Relaxed structures: P6/mmm YSi2(10-10) on Fm-3m NbC(100)

5 cells of YSi2(10-10) on 8 of NbC(100), with [2-423] along [001]; the film is strained by +0.7% and −1.6% in the plane and +1.2% along its normal. The learned potential PET-MAD placed the film on the substrate, for up to three pairs of terminations. DFT then relaxed up to 6 Å on each side of the interface, with the rest of the substrate held and the rest of the film rigid, and the same atoms of each slab alone.

The interface (48 C, 48 Nb, 40 Si and 20 Y atoms), relaxed in r2SCAN+rVV10:
156
Lattice="6.3287 6.3287 0 -6.3287 6.3287 0 0 0 40.32" pbc="T T F"
C -3.161 3.164 7.089
C 0.004 3.164 7.089
C -6.325 6.329 7.089
C -3.161 6.329 7.089
C 0.004 6.329 7.089
C 3.168 6.329 7.089
C -3.161 9.493 7.089
C 0.004 9.493 7.089
Nb -1.579 1.585 7.306
Nb -4.743 4.749 7.306
Nb -1.578 4.749 7.306
Nb 1.586 4.749 7.306
Nb -4.743 7.913 7.306
Nb -1.579 7.913 7.306
Nb 1.586 7.913 7.306
Nb -1.579 11.078 7.306
C -1.58 1.581 9.37
Nb -3.162 3.164 9.426
Nb 0.002 3.164 9.426
C -4.745 4.746 9.37
C -1.58 4.746 9.37
C 1.584 4.746 9.37
Nb -6.327 6.329 9.426
Nb -3.162 6.329 9.426
Nb 0.002 6.329 9.426
Nb 3.166 6.329 9.426
C -4.745 7.91 9.37
C -1.58 7.91 9.37
C 1.584 7.91 9.37
Nb -3.162 9.493 9.426
Nb 0.002 9.493 9.426
C -1.58 11.075 9.37
C 0 0 11.623
Nb -1.582 1.582 11.623
Nb 1.582 1.582 11.623
C -3.164 3.164 11.623
C 0 3.164 11.623
C 3.164 3.164 11.623
Nb -4.746 4.747 11.623
Nb -1.582 4.747 11.623
Nb 1.582 4.747 11.623
Nb 4.747 4.747 11.623
C -3.164 6.329 11.623
C 0 6.329 11.623
C 3.164 6.329 11.623
Nb -1.582 7.911 11.623
Nb 1.582 7.911 11.623
C 0 9.493 11.623
C 1.577 1.579 13.863
Nb 0.01 3.147 13.918
Nb 3.157 3.157 13.897
C -1.573 4.755 13.855
C 1.576 4.75 13.861
Nb -6.32 6.328 13.926
Nb -3.175 6.348 13.913
Nb -0.003 6.327 13.927
Nb 3.164 6.335 13.924
C -1.576 7.91 13.874
C 1.577 7.907 13.867
C 4.747 7.909 13.858
Nb 0.001 9.488 13.908
Nb 3.158 9.495 13.912
C -1.58 11.075 13.865
C 1.574 11.079 13.869
Nb 1.635 1.642 16.091
C 0.002 3.178 16.128
Nb -1.634 4.692 16.094
Nb 1.65 4.689 16.086
Nb 4.692 4.695 16.123
C -3.166 6.324 16.126
C 0.003 6.325 16.096
C 3.169 6.329 16.138
C 6.316 6.335 16.111
Nb -1.646 7.953 16.135
Nb 1.63 7.957 16.096
Nb 4.691 7.962 16.076
C 0 9.479 16.121
C 3.158 9.489 16.14
Nb 1.616 11.023 16.117
C -3.155 9.489 16.16
Nb -0.055 0.089 18.187
C -1.591 4.753 18.223
Nb -3.187 6.328 18.238
Nb 0.117 6.288 18.216
Nb 3.189 9.447 18.236
C -1.571 11.085 18.247
Nb 0.013 3.164 18.28
C -4.766 4.781 18.347
Nb 3.146 6.377 18.306
Nb 0.059 9.407 18.277
C -1.568 1.604 18.413
Nb 3.119 3.232 18.354
C 1.601 4.751 18.395
C -4.739 7.908 18.391
C -1.581 7.873 18.364
C 1.602 7.908 18.513
Si -1.485 4.859 20.065
Si -1.421 11.118 20.083
Si -1.335 7.385 20.204
Si 1.083 10.98 20.205
Si 1.7 1.782 20.362
Si 3.078 5.726 21.349
Y 1.582 8.175 21.338
Y 5.687 6.929 21.832
Y 0.576 4.211 21.866
Y -3.337 5.688 22.009
Y -2.168 9.317 22.061
Si -2.145 2.929 22.824
Si -0.69 6.753 22.813
Si 0.424 10.593 22.779
Si 1.733 1.796 23.048
Si 3.477 7.177 23.858
Si 2.401 3.838 24.103
Si -1.423 4.837 24.074
Si -5.272 6.113 24.104
Si -0.122 8.666 24.059
Y 2.335 9.903 25.244
Y -0.22 2.314 25.291
Y 1.063 6.152 25.333
Y -2.708 7.403 25.307
Y -1.421 11.197 25.315
Si 2.338 3.599 26.398
Si -1.459 4.865 26.398
Si -5.256 6.13 26.398
Si 3.604 7.396 26.398
Si -0.193 8.662 26.398
Si -2.093 2.966 27.608
Si 2.97 5.497 27.608
Si -0.827 6.763 27.608
Si -4.625 8.029 27.608
Si 0.438 10.56 27.608
Y 0.438 4.231 28.715
Y -3.359 5.497 28.715
Y 5.501 6.763 28.715
Y 1.704 8.029 28.715
Y -2.093 9.294 28.715
Si -2.089 2.962 29.922
Si 2.974 5.493 29.922
Si -0.823 6.759 29.922
Si -4.621 8.025 29.922
Si 0.442 10.556 29.922
Si 2.335 3.598 31.149
Si -1.462 4.864 31.149
Si -5.259 6.13 31.149
Si 3.601 7.395 31.149
Si -0.196 8.661 31.149
Y -0.193 2.332 32.331
Y 1.072 6.129 32.331
Y -2.725 7.394 32.331
Y 2.338 9.926 32.331
Y -1.459 11.192 32.331
Si 2.337 3.593 33.427
Si -1.46 4.859 33.427
Si -5.258 6.124 33.427
Si 3.603 7.39 33.427
Si -0.194 8.656 33.427

The strained slab of P6/mmm YSi2(10-10) alone (40 Si and 20 Y atoms), relaxed in r2SCAN+rVV10:
60
Lattice="6.3287 6.3287 0 -6.3287 6.3287 0 0 0 25.92" pbc="T T F"
Si 1.766 1.845 6.567
Si -2.031 3.111 6.566
Si 3.032 5.642 6.567
Si -0.766 6.908 6.566
Si 0.5 10.705 6.566
Y 0.498 4.377 7.684
Y -3.299 5.643 7.684
Y 5.561 6.909 7.684
Y 1.764 8.175 7.684
Y -2.033 9.441 7.684
Si 1.761 1.847 8.827
Si -2.036 3.113 8.827
Si 3.027 5.645 8.827
Si -0.77 6.91 8.827
Si 0.496 10.707 8.827
Si 2.403 3.743 10.049
Si -1.394 5.008 10.049
Si -5.191 6.274 10.049
Si 3.669 7.54 10.049
Si -0.129 8.806 10.049
Y -0.128 2.477 11.25
Y 4.935 5.008 11.25
Y 1.138 6.274 11.25
Y -2.66 7.539 11.25
Y 2.403 10.071 11.25
Si 2.403 3.741 12.356
Si -1.394 5.007 12.356
Si -5.192 6.273 12.356
Si 3.668 7.539 12.356
Si -0.129 8.804 12.356
Si 1.769 1.843 13.566
Si -2.029 3.108 13.566
Si 3.034 5.64 13.566
Si -0.763 6.906 13.566
Si 0.503 10.703 13.566
Y 0.503 4.374 14.672
Y -3.294 5.64 14.672
Y 5.566 6.905 14.672
Y 1.769 8.171 14.672
Y -2.029 9.437 14.672
Si 1.773 1.839 15.88
Si -2.025 3.104 15.88
Si 3.038 5.636 15.88
Si -0.759 6.902 15.88
Si 0.507 10.699 15.88
Si 2.4 3.741 17.106
Si -1.397 5.006 17.106
Si -5.195 6.272 17.106
Si 3.665 7.538 17.106
Si -0.132 8.804 17.106
Y -0.129 2.474 18.288
Y 4.934 5.005 18.288
Y 1.137 6.271 18.288
Y -2.66 7.537 18.288
Y 2.403 10.068 18.288
Si 2.402 3.735 19.384
Si -1.396 5.001 19.384
Si -5.193 6.267 19.384
Si 3.667 7.532 19.384
Si -0.13 8.798 19.384
